Relaxed structures: amorphous SiO2/HfO2 with an oxide layer of 75% Nb and 25% U

Each slab has the added oxide between SiO2 below and HfO2 above. Learned potentials melted, quenched and relaxed it. DFT then relaxed only its middle, for up to 12 steps.

A slab (Hf24Nb6O117Si24U2), relaxed in r2SCAN:
173
Lattice="10.5 0 0 0 10.5 0 0 0 30" pbc="T T F"
O 4.976 3.59 5.347
O 7.311 4.863 5.399
O 5.118 6.359 5.408
O 5.819 0.955 5.549
O 6.064 8.851 5.46
O 8.28 0.032 5.68
O 0.345 1.408 5.726
O 8.697 2.614 5.653
O 3.318 1.573 5.826
Si 5.746 4.946 5.864
Si 4.845 2.131 6.099
Si 5.002 7.804 6.137
O 3.46 8.271 6.063
Si 6.719 10.214 6.084
Si 9.296 1.217 6.23
Si 8.514 4.124 6.211
O 9.864 5.05 6.157
Si 1.825 1.175 6.404
O 1.703 10.051 6.409
O 1.164 7.209 6.615
Si 2.095 8.552 6.889
Si 0.31 5.913 7.189
O 5.679 4.941 7.496
O 5.481 2.404 7.609
O 1.847 2.175 7.692
O 7.958 3.794 7.708
O 5.318 7.782 7.737
O 6.62 9.999 7.722
O 9.252 0.925 7.859
O 1.253 4.799 7.921
Si 6.4 3.652 8.18
O 9.771 6.56 8.214
O 2.117 8.838 8.488
Si 1.799 3.466 8.67
Si 5.643 9.071 8.671
O 8.858 8.914 8.888
O 4.357 10.012 8.989
Si 9.029 0.029 9.188
Si 9.522 7.541 9.47
O 3.062 3.969 9.551
Si 2.885 9.741 9.595
O 2.342 0.718 9.85
O 6.266 3.579 9.767
O 0.81 2.821 9.855
O 10.321 0.288 10.125
O 7.792 0.596 10.085
O 6.308 8.659 10.078
O 5.87 6.155 10.21
O 0.375 7.682 10.333
O 8.365 6.933 10.407
Si 0.995 1.335 10.522
O 2.641 6.311 10.708
Si 6.843 7.308 10.783
Si 5.912 4.688 10.87
Si 3.024 4.766 10.979
O 2.69 8.887 10.967
Si 1.744 7.576 11.193
Si 7.459 0.9 11.626
O 4.491 4.479 11.602
O 5.876 1.299 11.779
O 7.142 4.687 11.909
O 1.2 1.249 12.117
O 1.949 4.269 12.092
O 8.315 2.075 12.345
O 6.729 7.358 12.393
O 7.728 10.105 12.606
O 1.359 7.47 12.76
O 9.784 4.218 12.977
Si 5.347 1.642 13.281
O 9.186 7.844 13.293
O 3.772 1.758 13.418
U 7.999 3.811 13.532
Si 7.71 7.313 13.683
O 6.127 3.002 13.811
Nb 1.224 4.445 13.821
Hf 2.024 0.922 13.862
Si 7.247 10.06 14.155
O 5.907 0.451 14.257
Nb 0.333 7.988 14.325
O 0.766 9.809 14.45
O 1.179 2.681 14.498
O 7.79 5.891 14.473
O 0.126 5.859 14.633
O 3.39 9.73 14.552
O 2.65 5.159 14.714
O 7.029 8.494 14.652
O 8.263 0.032 15.324
O 1.801 7.622 15.545
O 8.569 3.584 15.58
O 9.408 7.66 15.915
O 2.541 1.227 16.032
U 2.963 9.345 16.345
Hf 9.526 5.555 16.353
O 6.105 2.516 16.523
O 0.54 4.184 16.536
O 10.172 1.413 16.628
Hf 2.559 5.875 16.641
Hf 8.093 1.763 16.679
O 3.972 7.36 16.705
Nb 1.148 2.443 16.843
O 3.245 3.697 16.754
Nb 4.359 2.174 16.901
Hf 8.002 8.832 16.855
O 4.652 0.205 16.961
O 6.508 7.605 17.329
O 0.69 6.43 17.391
O 7.247 0.06 17.659
O 1.814 9.389 17.797
O 8.539 2.465 18.376
O 8.786 5.565 18.439
O 3.646 5.851 18.491
O 9.104 8.606 18.521
O 1.671 2.374 18.605
Nb 5.129 7.293 18.61
O 4.075 8.981 18.697
O 4.446 1.982 18.772
Hf 5.5 0.031 18.965
Hf 10.442 6.797 19.218
O 6.283 6.158 19.64
O 6.318 8.752 19.63
O 0.948 5.185 19.776
O 6.907 0.636 20.22
Hf 2.873 1.942 20.215
O 6.833 3.668 20.185
Nb 7.809 5.173 20.194
O 1.44 7.66 20.17
Hf 8.307 2.071 20.275
Hf 2.749 5.638 20.308
Hf 2.661 9.198 20.262
Hf 8.174 9.227 20.252
O 1.672 0.353 20.361
O 4.179 0.302 20.664
O 9.341 0.334 20.73
O 3.576 3.833 20.729
O 4.016 7.331 20.677
O 9.021 7.274 20.719
O 9.252 3.893 20.779
O 2.802 2.087 22.384
O 8.053 2.083 22.383
O 2.804 5.58 22.379
O 8.052 5.585 22.379
O 2.802 9.096 22.376
O 8.05 9.095 22.375
O 0.077 2.085 22.582
O 5.328 2.082 22.573
O 0.074 5.582 22.576
O 5.326 5.578 22.579
O 0.075 9.086 22.572
O 5.324 9.081 22.576
Hf 4.209 0.332 22.865
Hf 9.459 0.335 22.867
Hf 4.209 3.828 22.87
Hf 9.461 3.831 22.87
Hf 4.215 7.33 22.866
Hf 9.462 7.335 22.863
Hf 1.546 2.083 23.97
Hf 6.792 2.079 23.965
Hf 1.547 5.582 23.961
Hf 6.797 5.579 23.964
Hf 1.546 9.086 23.96
Hf 6.797 9.083 23.961
O 2.835 0.335 24.338
O 8.084 0.331 24.34
O 2.837 3.833 24.342
O 8.085 3.834 24.338
O 2.839 7.335 24.331
O 8.089 7.336 24.332
O 0.393 0.332 24.394
O 5.642 0.332 24.39
O 0.396 3.836 24.396
O 5.645 3.827 24.395
O 0.4 7.334 24.384
O 5.65 7.33 24.391

A slab (Hf24Nb6O117Si24U2), relaxed in r2SCAN:
173
Lattice="10.5 0 0 0 10.5 0 0 0 31" pbc="T T F"
O 4.485 0.013 5.242
O 4.401 7.62 5.304
O 4.502 2.638 5.788
Si 3.951 9.093 5.84
O 2.312 8.982 5.882
O 3.802 5.15 5.984
Si 5.057 1.201 6.239
O 6.688 1.162 6.404
O 2.048 3.235 6.616
Si 3.596 3.694 6.632
Si 4.222 6.594 6.585
O 0.42 6.954 7.019
Si 1.615 8.083 7.091
O 10.227 4.294 7.241
O 8.996 0.065 7.291
O 5.656 6.439 7.327
O 4.698 9.013 7.304
O 8.428 6.353 7.517
O 2.917 7.122 7.5
Si 7.608 0.792 7.72
Si 0.862 3.185 7.716
O 4.47 0.941 7.756
Si 9.959 5.845 7.758
O 0.477 1.61 7.899
O 0.916 9.347 7.892
Si 10.395 0.1 8.153
O 4.059 3.789 8.18
Si 6.963 6.134 8.22
O 6.933 4.547 8.51
Si 5.059 10.08 8.452
O 8.03 2.126 8.591
O 6.671 10.283 8.619
O 1.39 3.783 9.143
O 10.142 5.761 9.368
Si 7.272 3.249 9.455
O 6.841 7.106 9.529
Si 4.304 3.169 9.644
O 10.184 0.038 9.768
O 5.83 2.628 9.822
O 4.275 9.971 9.872
O 3.3 1.954 9.961
Si 0.742 4.858 10.171
O 1.952 5.889 10.494
O 1.018 8.42 10.509
O 8.234 3.396 10.738
Si 3.543 0.613 10.838
O 4.175 4.32 10.783
Si 0.608 9.92 10.943
Si 6.886 6.896 11.12
O 2.015 0.167 11.258
Si 1.775 7.255 11.312
O 6.504 5.37 11.424
O 0.063 4.202 11.481
O 8.284 7.484 11.723
O 3.215 7.783 11.821
Si 9.209 3.459 12.039
Si 5.166 4.635 12.025
O 5.847 7.841 12.034
O 4.503 0.989 12.069
O 10.123 9.933 12.279
O 0.723 6.848 12.484
O 9.722 1.994 12.577
Si 4.427 7.378 12.806
O 5.524 3.339 12.877
O 4.482 5.775 12.947
O 8.438 4.153 13.257
Si 9.957 0.639 13.408
U 7.944 8.444 13.539
Nb 4.631 1.896 13.861
O 3.365 0.498 14.204
O 7.503 6.702 14.169
O 1.79 8.695 14.15
O 8.646 0.198 14.296
O 0.757 0.58 14.35
O 4.337 8.033 14.264
Nb 0.715 6.928 14.351
O 6.675 9.243 14.643
O 3.537 3.154 14.7
Si 2.079 10.189 14.706
O 10.218 5.491 14.763
O 2.491 6.151 14.794
O 9.66 8.137 14.867
O 6.077 1.428 14.98
Hf 8.262 4.864 15.111
Hf 7.363 0.297 16.045
O 9.095 3.261 15.97
U 3.266 7.463 16.038
O 6.535 4.749 16.165
O 2.556 9.811 16.241
O 1.223 2.18 16.305
O 1.063 7.469 16.388
O 5.567 7.237 16.512
Hf 2.862 3.366 16.597
O 8.629 6.34 16.708
O 4.019 5.203 16.935
O 8.048 8.958 16.897
O 3.824 1.736 16.996
Nb 9.695 7.746 16.992
Si 5.596 5.664 17.073
O 5.731 10.005 17.136
Nb 10.273 2.713 17.296
O 8.665 1.18 17.433
O 1.125 4.296 17.469
Hf 3.869 10.462 17.725
O 3.486 8.111 17.776
Hf 6.481 8.307 18.147
O 6.233 3.391 18.641
O 5.997 6.16 18.605
O 10.404 6.717 18.558
O 9.915 9.078 18.567
O 9.515 3.858 18.8
O 0.454 1.467 18.885
O 2.96 3.203 18.99
O 2.444 10.001 19.209
Hf 9.146 0.347 19.331
Hf 0.987 5.003 19.377
O 4.441 1.063 19.468
O 7.142 10.293 19.459
O 7.818 7.573 19.571
O 2.404 6.33 19.69
O 4.986 8.59 19.67
Nb 4.753 3.151 19.752
Hf 7.859 3.464 19.866
Hf 2.28 1.33 20.005
Nb 9.701 7.742 20.109
Hf 2.787 8.165 20.329
O 4.711 4.823 20.666
O 9.02 2.03 20.782
O 10.241 5.865 20.773
Hf 6.132 6.395 20.753
O 7.585 5.062 20.862
O 9.328 9.71 20.939
Hf 5.716 10.122 20.912
O 6.238 2.349 20.968
O 1.223 3.613 21.03
O 0.893 8.325 21.037
O 3.714 2.505 21.503
O 1.219 0.877 21.602
O 6.418 8.349 21.739
O 3.735 10.35 21.704
O 9.021 7.524 22.007
O 3.379 7.633 22.132
Hf 10.426 2.353 22.241
Hf 2.701 4.031 22.53
Hf 10.209 5.93 22.801
O 6.096 6.083 22.798
Hf 10.095 9.316 22.779
O 6.269 0.297 22.898
Hf 5.435 2.399 22.866
O 1.724 5.667 23.043
Hf 2.627 0.576 23.278
O 9.817 4.001 23.325
O 9.776 0.833 23.421
Hf 7.49 7.619 23.36
O 1.875 2.504 23.451
O 7.297 2.708 23.616
O 4.509 4.128 23.552
O 1.342 9.631 23.582
O 0.256 7.542 23.83
Hf 2.347 7.7 23.834
O 8.432 9.299 23.977
O 4.344 1.319 24.102
O 8.553 6.041 24.066
Hf 8.065 0.957 24.536
O 3.464 9.432 24.534
Hf 5.383 9.884 24.515
Hf 5.151 5.841 24.576
O 5.949 7.912 24.686
Hf 8.19 4.084 24.751
O 3.397 6.573 25.078
O 6.535 4.843 25.55
O 6.623 0.265 25.706
O 8.788 2.428 25.655

A slab (Hf24Nb6O117Si24U2), relaxed in r2SCAN:
173
Lattice="10.5 0 0 0 10.5 0 0 0 30" pbc="T T F"
O 0.985 2.749 5.211
O 1.237 5.369 5.337
O 4.037 5.784 5.408
O 2.121 0.061 5.585
O 10.129 0.573 5.585
O 2.299 7.861 5.562
O 9.185 4.072 5.793
Si 1.067 1.28 5.92
Si 0.334 4.105 5.908
O 6.572 4.59 5.896
Si 2.515 6.272 5.885
O 8.583 8.67 5.89
O 7.373 2.01 5.973
O 6.233 7.219 5.956
Si 5.492 5.781 6.222
Si 7.741 3.559 6.424
O 6.373 9.893 6.429
Si 1.964 9.177 6.46
Si 9.562 9.841 6.498
Si 7.108 8.425 6.589
Si 7.122 0.737 6.988
O 0.416 9.106 7.01
O 8.574 0.166 7.515
O 1.441 1.63 7.489
O 0.587 4.054 7.508
O 2.531 6.176 7.503
O 5.068 5.57 7.783
O 2.905 9.26 7.786
O 7.752 3.458 8.08
O 3.155 3.699 8.053
O 7.347 8.009 8.148
O 6.284 1.317 8.244
Si 1.657 3.068 8.225
Si 3.575 5.255 8.337
Si 6.798 2.581 9.116
Si 3.06 9.65 9.34
O 3.591 0.689 9.564
Si 8.007 8.305 9.627
O 9.503 8.97 9.63
O 5.321 2.935 9.715
O 1.256 2.893 9.786
O 3.48 5.759 9.842
O 4.045 8.499 9.963
O 1.593 9.524 9.988
O 8.077 6.8 10.228
O 7.687 2.22 10.412
Si 4.489 1.728 10.473
O 7.117 9.202 10.646
Si 0.108 9.73 10.553
O 10.316 0.828 10.678
Si 4.045 7.035 10.685
Si 0.394 2.307 11.035
O 5.544 6.59 11.092
O 5.418 0.72 11.319
Si 7.091 6.189 11.346
O 9.714 3.337 11.432
O 7.312 4.596 11.374
O 3.637 2.646 11.49
Si 8.114 3.213 11.641
O 2.938 7.122 11.86
O 0.115 9.079 12.053
Nb 6.452 9.967 12.321
O 1.296 2.2 12.386
Si 2.787 2.609 12.847
O 7.557 6.843 12.751
O 0.532 5.881 12.955
O 7.706 2.622 13.093
O 5.503 8.694 13.065
O 8.249 9.738 13.206
O 2.843 4.041 13.649
U 2.138 6.299 13.585
O 3.382 1.457 13.825
O 5.963 0.661 13.905
U 9.868 8.994 13.997
O 3.82 6.742 14.243
O 7.972 4.847 14.326
Si 7.672 6.424 14.309
Si 4.534 0.628 14.592
O 0.995 8.077 14.64
Nb 7.126 3.201 14.905
O 5.305 3.612 14.891
O 8.813 7.427 14.889
O 3.901 9.655 14.896
O 9.886 0.255 15.045
O 6.341 6.784 15.16
Nb 4.965 8.109 15.429
O 7.676 1.531 15.848
Nb 3.546 4.034 15.781
O 2.29 5.479 15.889
O 2.475 2.621 16.069
O 4.725 1.154 16.164
O 10.095 5.571 16.426
O 7.464 3.971 16.629
O 1.106 0.371 16.738
O 6.085 9.107 16.658
O 3.996 7.477 16.789
Nb 9.606 0.908 16.861
Nb 2.779 0.879 17.096
O 10.062 2.681 17.09
O 8.388 9.77 17.165
Hf 6.575 0.565 17.324
Hf 1.071 6.541 17.251
O 4.197 4.067 17.504
Hf 9.067 4.456 17.619
O 0.434 8.377 17.654
O 3.471 9.815 17.762
O 8.123 1.584 18.326
Hf 7.591 8.227 18.267
O 8.242 6.214 18.489
O 2.559 6.877 18.746
O 10.146 0.289 18.808
O 5.402 1.5 18.76
O 2.581 1.671 18.791
O 0.423 5.564 18.913
O 5.761 7.308 18.92
Hf 3.977 8.24 18.862
Si 0.046 9.189 19.012
O 6.657 9.77 19.198
Hf 4.227 3.152 19.32
O 9.227 8.372 19.559
O 9.092 3.938 19.798
Hf 9.133 1.909 20.035
O 5.74 4.216 19.956
O 1.346 9.329 19.984
O 2.735 4.115 20.141
Hf 9.289 6.022 20.295
O 4.032 9.719 20.34
Hf 2.104 5.887 20.43
Hf 2.215 0.541 20.536
Hf 5.681 0.451 20.498
Hf 5.774 6.026 20.518
O 0.536 1.655 20.948
O 3.946 6.867 20.901
O 7.432 1.574 20.987
O 4.022 1.741 20.99
O 7.528 6.793 21.02
O 0.442 6.819 21.087
O 2.225 0.453 22.641
O 5.734 0.456 22.639
O 9.235 0.456 22.635
O 2.223 5.705 22.643
O 5.732 5.71 22.639
O 9.23 5.709 22.646
O 2.228 2.977 22.841
O 5.731 2.981 22.831
O 9.229 2.983 22.833
O 2.238 8.23 22.838
O 5.737 8.233 22.83
O 9.24 8.231 22.838
Hf 0.477 1.863 23.124
Hf 3.98 1.865 23.127
Hf 7.482 1.865 23.12
Hf 0.487 7.114 23.131
Hf 3.987 7.116 23.125
Hf 7.486 7.116 23.126
Hf 2.229 4.448 24.227
Hf 9.229 4.449 24.226
Hf 5.732 4.45 24.221
Hf 2.238 9.699 24.227
Hf 5.739 9.698 24.221
Hf 9.24 9.701 24.222
O 0.481 0.488 24.596
O 3.983 0.49 24.595
O 7.491 0.49 24.59
O 7.478 3.299 24.649
O 0.481 5.738 24.603
O 3.979 5.74 24.593
O 7.478 5.742 24.598
O 0.475 3.297 24.653
O 3.983 3.301 24.651
O 0.491 8.546 24.659
O 3.993 8.549 24.653
O 7.486 8.549 24.651

A slab (Hf24Nb6O117Si24U2), relaxed in r2SCAN:
173
Lattice="10.5 0 0 0 10.5 0 0 0 30" pbc="T T F"
O 5.09 1.649 5.233
O 2.459 2.173 5.248
O 3.092 10.142 5.215
O 7.808 2.2 5.498
O 2.63 7.328 5.522
Si 3.602 1.123 5.718
O 10.441 2.784 5.813
O 6.095 4.151 5.76
Si 6.279 2.517 5.95
O 2.141 4.635 5.906
O 9.418 0.23 5.976
O 0.182 6.115 5.968
Si 1.507 3.139 6.145
Si 3.26 8.761 6.066
Si 9.194 1.832 6.274
Si 1.749 6.162 6.298
O 4.846 8.746 6.289
O 8.343 5.433 6.405
O 9.32 8.074 6.533
Si 6.777 5.261 6.75
O 6.265 6.781 6.705
O 7.219 9.412 6.828
Si 9.443 6.507 6.904
Si 8.832 9.543 6.929
Si 6.088 8.315 7.195
O 3.617 1.126 7.349
O 6.202 2.205 7.549
O 2.619 8.9 7.543
O 1.699 2.822 7.74
O 8.988 1.961 7.899
O 1.749 6.509 7.906
O 6.53 4.688 8.25
Si 3.077 2.262 8.376
O 9.324 9.931 8.428
O 4.138 3.494 8.476
O 9.465 6.393 8.536
Si 5.746 3.326 8.627
Si 2.61 7.685 8.618
O 5.972 8.357 8.828
O 3.969 6.852 8.932
Si 9.07 0.861 9.083
O 1.707 8.332 9.775
O 2.824 1.819 9.893
O 10.221 4.045 9.902
Si 5.049 7.641 9.915
O 7.741 0.827 9.998
O 10.323 1.34 9.968
Si 9.724 5.597 9.952
O 6.264 2.957 10.127
Si 10.197 2.706 10.828
O 8.348 5.625 10.821
O 0.452 6.306 10.751
O 5.91 6.661 10.817
O 4.287 8.785 10.806
Si 7.274 2.019 11.008
Si 0.93 7.808 11.089
Si 2.393 1.621 11.438
O 2.222 0.002 11.537
O 8.699 2.7 11.514
O 10.106 8.662 11.486
Si 7.169 6.243 11.744
O 1.03 2.516 11.788
Si 3.169 9.247 11.898
O 2.134 8.027 12.192
O 6.446 1.431 12.253
O 3.578 1.945 12.488
O 7.823 7.562 12.455
O 6.528 5.234 12.85
Si 9.299 8.131 12.807
O 10.269 6.917 13.319
O 3.957 9.614 13.316
Hf 4.999 0.953 13.467
O 4.858 6.996 13.883
O 9.167 9.333 13.88
Si 5.537 5.546 14.127
O 2.313 6.461 14.276
O 4.422 4.391 14.449
O 9.825 4.432 14.609
O 9.109 1.521 14.688
O 1.651 4.084 14.775
Nb 0.504 5.922 14.789
Nb 3.378 7.91 14.847
O 6.493 0.407 14.931
O 1.796 1.629 15.03
Nb 0.117 2.679 15.136
O 4.574 1.937 15.17
O 6.517 5.608 15.438
O 7.064 8.442 15.417
O 1.749 8.777 15.488
Nb 3.208 3.368 15.576
U 8.44 10.315 15.556
O 9.657 7.014 15.778
O 4.071 9.983 16.384
O 10.402 10.235 16.433
O 4.074 7.364 16.455
O 1.316 6.278 16.595
U 7.504 7.038 16.596
Hf 1.888 0.353 16.81
Hf 5.451 0.918 16.77
O 0.072 2.6 16.853
O 3.189 4.629 16.925
Hf 0.355 8.174 17.051
O 7.429 0.445 17.253
O 2.908 2.066 17.28
O 8.719 8.697 17.392
O 5.502 2.559 17.894
O 8.11 5.878 17.921
O 2.23 9.136 17.931
Hf 4.205 8.58 18.106
Nb 2.112 5.588 18.274
O 6.199 7.824 18.344
O 5.369 10.334 18.645
O 1.096 0.817 18.735
O 0.565 7.099 18.736
O 0.982 4.296 18.791
O 3.458 6.817 19.008
Hf 7.472 9.605 19.155
Hf 2.039 2.584 19.269
O 3.48 4.214 19.439
O 6.561 4.457 19.43
Nb 5.226 3.271 19.582
O 8.791 0.418 19.713
Hf 7.287 6.298 19.843
O 8.514 8.089 19.908
O 3.676 1.693 19.981
O 3.846 8.915 20.372
Hf 0.036 0.482 20.495
Hf 10.27 7.232 20.596
Hf 4.828 0.247 20.68
O 8.902 5.802 20.798
O 6.009 2.067 20.876
O 5.583 6.235 20.938
O 1.026 2.194 20.979
O 1.661 6.233 21.001
Hf 3.663 7.06 21.032
O 0.696 9.192 21.016
O 6.47 9.589 20.963
O 4.966 0.565 22.711
O 10.216 0.57 22.699
O 4.961 4.06 22.713
O 10.212 4.066 22.7
O 4.963 7.556 22.712
O 10.214 7.568 22.701
O 2.245 0.565 22.895
O 7.494 0.563 22.904
O 2.241 4.069 22.897
O 7.488 4.06 22.913
O 2.243 7.567 22.897
O 7.492 7.562 22.908
Hf 1.128 2.316 23.178
Hf 6.377 2.31 23.199
Hf 1.127 5.817 23.181
Hf 6.377 5.811 23.199
Hf 1.128 9.317 23.181
Hf 6.38 9.312 23.195
Hf 3.711 0.563 24.292
Hf 8.969 0.564 24.29
Hf 3.71 4.064 24.293
Hf 8.969 4.061 24.291
Hf 3.71 7.563 24.293
Hf 8.967 7.563 24.291
O 2.565 2.316 24.708
O 5.007 2.311 24.672
O 7.822 2.31 24.724
O 10.264 2.316 24.657
O 2.564 5.818 24.712
O 5.008 5.809 24.672
O 7.823 5.814 24.721
O 10.263 5.814 24.657
O 2.564 9.315 24.715
O 5.006 9.313 24.662
O 7.821 9.315 24.721
O 10.262 9.319 24.656

A slab (Hf24Nb6O117Si24U2), relaxed in r2SCAN:
173
Lattice="10.5 0 0 0 10.5 0 0 0 30" pbc="T T F"
O 4.387 8.602 5.201
O 2.157 7.042 5.341
O 7.006 9.18 5.366
O 1.742 9.541 5.419
O 4.971 0.527 5.611
O 9.665 8.575 5.629
Si 2.89 8.423 5.777
Si 5.517 9.542 5.918
O 10.315 5.756 6.021
O 10.125 0.453 6.149
O 5.868 2.868 6.056
O 2.182 4.626 6.081
O 7.888 6.806 6.125
O 8.047 4.34 6.225
Si 8.16 8.385 6.2
Si 0.329 9.527 6.239
Si 1.388 6 6.318
O 3.144 2.26 6.364
Si 4.702 1.822 6.522
O 0.4 2.81 6.539
Si 8.85 5.644 6.689
Si 1.938 3.24 6.844
Si 7.188 3.207 6.947
Si 9.874 1.693 7.121
O 8.286 2.009 7.103
O 3.113 8.473 7.394
O 5.635 9.435 7.531
O 1.496 6.551 7.85
O 8.072 8.752 7.794
O 0.643 9.047 7.776
O 4.987 1.571 8.115
O 8.966 5.626 8.313
Si 1.843 8.073 8.318
O 1.97 3.516 8.428
O 6.578 3.609 8.417
O 10.328 1.296 8.605
Si 6.776 9.222 8.658
Si 5.505 2.627 9.243
Si 9.346 6.276 9.746
O 7.738 10.1 9.707
O 9.419 7.901 9.83
O 6.14 8.177 9.785
O 4.093 3.129 9.894
O 2.084 8.241 9.855
Si 2.448 3.237 9.966
Si 10.43 1.42 10.2
O 0.277 5.73 10.208
O 6.434 1.934 10.356
Si 9.029 9.346 10.449
O 1.416 2.046 10.501
O 10.275 10.361 10.626
O 8.25 5.692 10.736
O 9.148 2.243 10.84
O 2.244 4.413 11.059
Si 5.713 7.878 11.34
Si 7.608 2.23 11.442
Si 2.5 8.142 11.397
O 4.118 8.03 11.462
Si 1.121 5.465 11.557
O 6.144 6.408 11.875
O 7.207 3.711 12.027
Si 7.408 5.343 12.047
O 1.842 6.837 12.05
O 8.591 9.027 11.977
O 4.132 1.25 12.113
O 2.188 9.523 12.147
O 6.099 9.168 12.357
O 7.528 0.968 12.505
O 0.158 5.029 12.771
Si 7.533 9.869 12.858
U 3.872 10.356 13.177
O 8.143 5.704 13.429
O 3.71 8.873 14.313
Nb 9.83 5.84 14.364
O 7.843 9.561 14.41
O 2.513 0.924 14.624
O 9.832 7.645 14.6
O 5.412 0.218 14.8
O 7.267 2.641 15.047
O 1.101 5.438 15.188
O 5.758 7.426 15.165
Nb 9.218 9.149 15.839
O 9.067 5.136 15.945
Nb 5.166 9.113 15.919
O 0.585 9.581 16.039
O 3.949 5.606 16.12
Nb 2.098 0.17 16.229
O 8.851 0.449 16.341
U 6.972 1.404 16.321
Si 5.352 6.368 16.361
O 6.481 5.286 16.711
Nb 2.123 5.539 16.715
O 3.563 9.64 16.797
O 6.417 9.994 17.003
O 8.681 8.182 17.25
O 5.407 2.19 17.354
O 1.968 1.414 17.528
O 8.439 2.986 17.528
O 1.538 7.089 17.539
O 5.125 7.569 17.462
Nb 8.133 4.834 17.574
O 1.736 4.121 17.736
O 9.367 5.796 18.64
O 10.33 1.08 19.216
O 7.093 1.183 19.182
Hf 1.544 2.505 19.221
O 6.923 6.372 19.153
O 7.006 3.836 19.287
O 3.518 6.248 19.255
Hf 5.417 2.495 19.375
O 3.524 3.254 19.416
O 10.363 3.58 19.423
Hf 1.864 7.649 19.446
Hf 8.598 7.68 19.424
O 0.002 8.623 19.366
O 3.494 8.872 19.354
O 6.913 8.863 19.375
Hf 5.202 7.564 19.574
Hf 8.756 2.29 19.652
O 1.931 0.909 20.525
O 5.045 0.894 20.57
Hf 3.447 4.85 20.746
O 1.455 6.162 20.693
Hf 10.463 10.2 20.722
Hf 10.33 4.996 20.828
Hf 6.954 10.282 20.764
Hf 6.947 5.136 20.86
Hf 3.45 10.18 20.876
O 8.728 6.276 21.027
O 8.707 0.888 21.132
O 5.2 6.178 21.082
O 1.695 3.678 21.217
O 5.273 3.662 21.213
O 8.706 8.925 21.173
O 8.634 3.654 21.281
O 1.712 8.921 21.268
O 5.224 8.911 21.282
O 3.447 4.804 22.915
O 6.949 4.801 22.914
O 10.447 4.803 22.914
O 3.454 10.049 22.91
O 6.949 10.053 22.913
O 10.455 10.055 22.91
O 3.45 2.276 23.101
O 6.946 2.275 23.105
O 10.448 2.278 23.108
O 3.448 7.524 23.111
O 6.952 7.523 23.102
O 10.444 7.527 23.108
Hf 1.699 3.393 23.394
Hf 5.197 3.395 23.396
Hf 8.696 3.393 23.396
Hf 1.697 8.64 23.393
Hf 5.201 8.641 23.395
Hf 8.698 8.643 23.393
Hf 3.451 0.805 24.492
Hf 6.947 0.807 24.496
Hf 10.45 0.805 24.494
Hf 3.445 6.055 24.501
Hf 6.948 6.057 24.498
Hf 10.443 6.055 24.499
O 1.702 1.951 24.917
O 5.196 1.956 24.924
O 8.696 1.956 24.923
O 1.696 4.759 24.869
O 5.195 4.763 24.871
O 8.696 4.763 24.869
O 1.692 7.202 24.923
O 5.201 7.204 24.921
O 8.694 7.207 24.928
O 1.702 10.01 24.865
O 5.202 10.012 24.867
O 8.702 10.016 24.861
